Relaxed structures: Pnma NiGe(101) on Fd-3m Ge(111)

2 cells of NiGe(101) on 4 of Ge(111), with [010] along [1-21]; the film is strained by +1.9% and +1.1% in the plane and −0.8% along its normal. The learned potential PET-MAD placed the film on the substrate, for up to three pairs of terminations. DFT then relaxed up to 6 Å on each side of the interface, with the rest of the substrate held and the rest of the film rigid, and the same atoms of each slab alone.

The interface (80 Ge, 4 H and 24 Ni atoms), relaxed in r2SCAN+rVV10:
108
Lattice="0 6.9296 0 -8.0016 0 0 0 0 48" pbc="T T F"
H -5.991 1.156 6.965
H -1.99 1.156 6.965
H -7.991 4.621 6.965
H -3.99 4.621 6.965
Ge -5.992 1.157 8.507
Ge -1.992 1.157 8.507
Ge -7.993 4.622 8.507
Ge -3.992 4.622 8.507
Ge -7.994 2.312 9.286
Ge -3.993 2.312 9.286
Ge -5.993 5.776 9.286
Ge -1.992 5.776 9.286
Ge -7.994 2.311 11.731
Ge -3.993 2.311 11.731
Ge -5.994 5.775 11.731
Ge -1.993 5.775 11.731
Ge -7.995 0.001 12.553
Ge -3.994 0.001 12.553
Ge -5.994 3.465 12.553
Ge -1.994 3.465 12.553
Ge -4.001 0 15.002
Ge 0 0 15.002
Ge -6.001 3.465 15.002
Ge -2 3.465 15.002
Ge -6.001 1.155 15.819
Ge -2 1.155 15.819
Ge -4.001 4.62 15.819
Ge 0 4.62 15.819
Ge -6.001 1.155 18.269
Ge -2 1.155 18.269
Ge -4.001 4.62 18.269
Ge 0 4.62 18.269
Ge -4.001 2.31 19.085
Ge 0 2.31 19.085
Ge -6.001 5.775 19.085
Ge -2 5.775 19.085
Ge -4.001 2.31 21.535
Ge 0 2.31 21.535
Ge -6.001 5.775 21.535
Ge -2 5.775 21.535
Ge -4.001 0 22.352
Ge 0 0 22.352
Ge -6.001 3.465 22.352
Ge -2 3.465 22.352
Ge -7.967 0.026 24.794
Ge -5.989 3.481 24.795
Ge -2.031 3.452 24.814
Ge -3.954 6.911 24.817
Ge -0.023 4.626 25.534
Ge -5.94 1.168 25.583
Ge -1.962 1.139 25.67
Ge -4.011 4.608 25.709
Ge -0.063 4.738 27.943
Ge -5.88 1.233 28.012
Ge -1.898 1.25 28.181
Ge -4.142 4.683 28.233
Ge -7.812 2.464 28.863
Ge -2.075 5.776 29.014
Ge -6.181 5.917 28.963
Ge -3.917 2.336 29.136
Ni -3.083 4.434 30.923
Ni -3.116 1.032 31.011
Ge -0.729 0.908 31.084
Ni -7.148 2.696 31.118
Ge -0.739 4.478 31.121
Ni -7.036 6.158 31.14
Ge -5.463 4.442 31.53
Ge -5.474 0.971 31.563
Ge -3.375 2.739 32.534
Ge -3.442 6.154 32.482
Ge -0.123 6.157 33.244
Ni -1.833 0.941 33.31
Ni -5.773 2.705 33.306
Ge -0.164 2.699 33.252
Ni -1.836 4.457 33.333
Ni -5.766 6.147 33.364
Ni -7.528 0.965 34.797
Ni -3.503 2.701 34.846
Ni -7.531 4.418 34.809
Ni -3.508 6.153 34.833
Ge -5.173 0.969 34.897
Ge -5.178 4.422 34.91
Ge -1.941 0.96 35.602
Ge -1.933 4.428 35.617
Ge -7.802 2.693 36.404
Ge -7.802 6.158 36.404
Ni -6.234 0.962 37.142
Ge -4.552 2.693 37.123
Ni -6.234 4.426 37.142
Ge -4.552 6.158 37.123
Ni -2.201 2.691 37.208
Ni -2.201 6.156 37.208
Ni -3.994 0.961 38.676
Ni -7.971 2.692 38.689
Ni -3.994 4.426 38.676
Ni -7.971 6.157 38.689
Ge -1.608 0.959 38.811
Ge -1.608 4.423 38.811
Ge -6.361 0.961 39.459
Ge -6.361 4.426 39.459
Ge -4.277 2.694 40.472
Ge -4.277 6.159 40.472
Ni -2.619 0.961 40.882
Ni -6.626 2.694 40.916
Ni -2.619 4.426 40.882
Ni -6.626 6.159 40.916
Ge -0.974 2.695 41.044
Ge -0.974 6.16 41.044

The strained slab of Pnma NiGe(101) alone (24 Ge and 24 Ni atoms), relaxed in r2SCAN+rVV10:
48
Lattice="0 6.9296 0 -8.0016 0 0 0 0 24" pbc="T T F"
Ge -0.85 0.99 6.966
Ge -0.852 4.455 6.966
Ni -3.186 0.99 7.096
Ni -7.211 2.724 7.115
Ni -3.187 4.455 7.096
Ni -7.211 6.186 7.115
Ge -5.554 0.99 7.578
Ge -5.553 4.455 7.579
Ge -3.483 2.722 8.537
Ge -3.484 6.188 8.537
Ge -0.208 2.722 9.203
Ge -0.208 6.187 9.203
Ni -1.85 0.99 9.326
Ni -5.85 2.722 9.338
Ni -1.85 4.455 9.327
Ni -5.85 6.188 9.339
Ni -7.557 0.99 10.792
Ni -7.557 4.455 10.792
Ge -5.199 0.99 10.9
Ni -3.516 2.723 10.855
Ge -5.199 4.455 10.9
Ni -3.516 6.187 10.855
Ge -1.962 0.989 11.61
Ge -1.962 4.454 11.61
Ge -7.818 2.723 12.401
Ge -7.818 6.188 12.401
Ni -6.25 0.992 13.139
Ge -4.569 2.723 13.12
Ni -6.25 4.457 13.139
Ge -4.569 6.188 13.12
Ni -2.218 2.721 13.205
Ni -2.218 6.186 13.205
Ni -4.011 0.991 14.672
Ni -7.988 2.722 14.686
Ni -4.011 4.456 14.672
Ni -7.988 6.187 14.686
Ge -1.624 0.989 14.808
Ge -1.624 4.453 14.808
Ge -6.377 0.991 15.456
Ge -6.377 4.456 15.456
Ge -4.293 2.724 16.469
Ge -4.293 6.189 16.469
Ni -2.635 0.991 16.879
Ni -6.643 2.724 16.913
Ni -2.635 4.456 16.879
Ni -6.643 6.189 16.913
Ge -0.99 2.725 17.041
Ge -0.99 6.19 17.041

The interface (80 Ge, 4 H and 24 Ni atoms), relaxed in r2SCAN+rVV10:
108
Lattice="0 6.9296 0 -8.0016 0 0 0 0 48" pbc="T T F"
H -5.991 1.156 6.687
H -1.99 1.156 6.687
H -7.991 4.621 6.687
H -3.99 4.621 6.687
Ge -5.992 1.157 8.229
Ge -1.992 1.157 8.229
Ge -7.993 4.622 8.229
Ge -3.992 4.622 8.229
Ge -7.994 2.312 9.008
Ge -3.993 2.312 9.008
Ge -5.993 5.776 9.008
Ge -1.992 5.776 9.008
Ge -7.994 2.311 11.453
Ge -3.993 2.311 11.453
Ge -5.994 5.775 11.453
Ge -1.993 5.775 11.453
Ge -7.995 0.001 12.275
Ge -3.994 0.001 12.275
Ge -5.994 3.465 12.275
Ge -1.994 3.465 12.275
Ge -4.001 0 14.724
Ge 0 0 14.724
Ge -6.001 3.465 14.724
Ge -2 3.465 14.724
Ge -6.001 1.155 15.541
Ge -2 1.155 15.541
Ge -4.001 4.62 15.541
Ge 0 4.62 15.541
Ge -6.001 1.155 17.991
Ge -2 1.155 17.991
Ge -4.001 4.62 17.991
Ge 0 4.62 17.991
Ge -4.001 2.31 18.808
Ge 0 2.31 18.808
Ge -6.001 5.775 18.808
Ge -2 5.775 18.808
Ge -4.001 2.31 21.258
Ge 0 2.31 21.258
Ge -6.001 5.775 21.258
Ge -2 5.775 21.258
Ge -4.001 0 22.074
Ge 0 0 22.074
Ge -6.001 3.465 22.074
Ge -2 3.465 22.074
Ge -7.968 0.028 24.517
Ge -3.986 0.05 24.514
Ge -6.009 3.472 24.525
Ge -1.988 3.484 24.541
Ge -1.962 1.155 25.349
Ge -4.014 4.662 25.27
Ge -5.983 1.17 25.394
Ge -7.988 4.659 25.357
Ge -4.059 4.653 27.689
Ge -1.946 1.078 27.803
Ge -7.934 4.639 27.821
Ge -5.976 1.11 27.878
Ge -3.944 2.354 28.468
Ge -7.969 2.329 28.632
Ge -2.032 5.625 28.692
Ge -5.963 5.766 28.877
Ge -3.584 6.537 30.648
Ge -3.291 2.8 30.77
Ge -0.316 2.718 31.057
Ni -1.925 4.862 31.13
Ni -5.78 6.048 31.234
Ge -0.064 6.259 31.321
Ni -1.863 0.898 31.471
Ni -5.875 2.754 31.56
Ni -7.667 4.368 32.721
Ni -7.657 1.115 32.823
Ge -5.342 0.926 32.868
Ge -5.279 4.459 32.946
Ni -3.685 2.628 33.022
Ni -3.615 6.203 32.953
Ge -2.053 4.456 33.498
Ge -2.03 0.972 33.718
Ge -7.92 6.167 34.393
Ge -7.911 2.767 34.472
Ge -4.661 6.181 35.123
Ni -6.355 0.966 35.195
Ge -4.695 2.721 35.16
Ni -2.307 2.768 35.208
Ni -6.352 4.477 35.214
Ni -2.301 6.135 35.253
Ni -4.054 0.983 36.696
Ni -4.054 4.448 36.696
Ge -1.696 0.981 36.816
Ni -0.023 2.715 36.767
Ge -1.696 4.446 36.816
Ni -0.023 6.18 36.767
Ge -6.454 0.983 37.513
Ge -6.454 4.448 37.513
Ge -4.321 2.716 38.327
Ge -4.321 6.181 38.327
Ni -2.752 0.985 39
Ge -1.062 2.715 39.031
Ni -2.752 4.45 39
Ge -1.062 6.18 39.031
Ni -6.683 2.716 39.152
Ni -6.683 6.181 39.152
Ni -0.375 0.983 40.42
Ni -0.375 4.448 40.42
Ni -4.309 2.714 40.611
Ni -4.309 6.179 40.611
Ge -6.008 0.982 40.719
Ge -6.008 4.447 40.719
Ge -2.639 0.978 41.326
Ge -2.639 4.442 41.326

The strained slab of Pnma NiGe(101) alone (24 Ge and 24 Ni atoms), relaxed in r2SCAN+rVV10:
48
Lattice="0 6.9296 0 -8.0016 0 0 0 0 24" pbc="T T F"
Ge -3.864 6.218 6.632
Ge -3.654 2.752 6.657
Ge -0.557 2.754 7.224
Ge -0.341 6.219 7.224
Ni -2.135 0.85 7.388
Ni -2.136 4.658 7.388
Ni -6.075 2.754 7.543
Ni -6.049 6.22 7.569
Ni -7.745 1.062 8.814
Ni -7.746 4.446 8.814
Ge -5.381 1.039 8.935
Ge -5.382 4.47 8.934
Ni -3.682 2.755 8.983
Ni -3.703 6.219 8.987
Ge -2.094 1.017 9.657
Ge -2.093 4.492 9.657
Ge -7.973 6.219 10.444
Ge -7.976 2.754 10.472
Ni -6.412 1.016 11.241
Ge -4.741 2.755 11.162
Ni -6.412 4.494 11.241
Ge -4.735 6.22 11.159
Ni -2.375 2.754 11.27
Ni -2.374 6.219 11.27
Ni -4.125 1.023 12.729
Ni -4.125 4.488 12.729
Ge -1.767 1.021 12.849
Ni -0.094 2.755 12.8
Ge -1.767 4.486 12.849
Ni -0.094 6.22 12.8
Ge -6.525 1.023 13.547
Ge -6.525 4.487 13.547
Ge -4.392 2.756 14.36
Ge -4.392 6.221 14.36
Ni -2.823 1.025 15.034
Ni -2.823 4.489 15.034
Ge -1.133 2.755 15.065
Ge -1.133 6.22 15.065
Ni -6.754 2.756 15.185
Ni -6.754 6.221 15.185
Ni -0.446 1.023 16.454
Ni -0.446 4.487 16.454
Ni -4.38 2.754 16.645
Ni -4.38 6.219 16.645
Ge -6.079 1.022 16.753
Ge -6.079 4.487 16.753
Ge -2.71 1.017 17.36
Ge -2.71 4.482 17.36
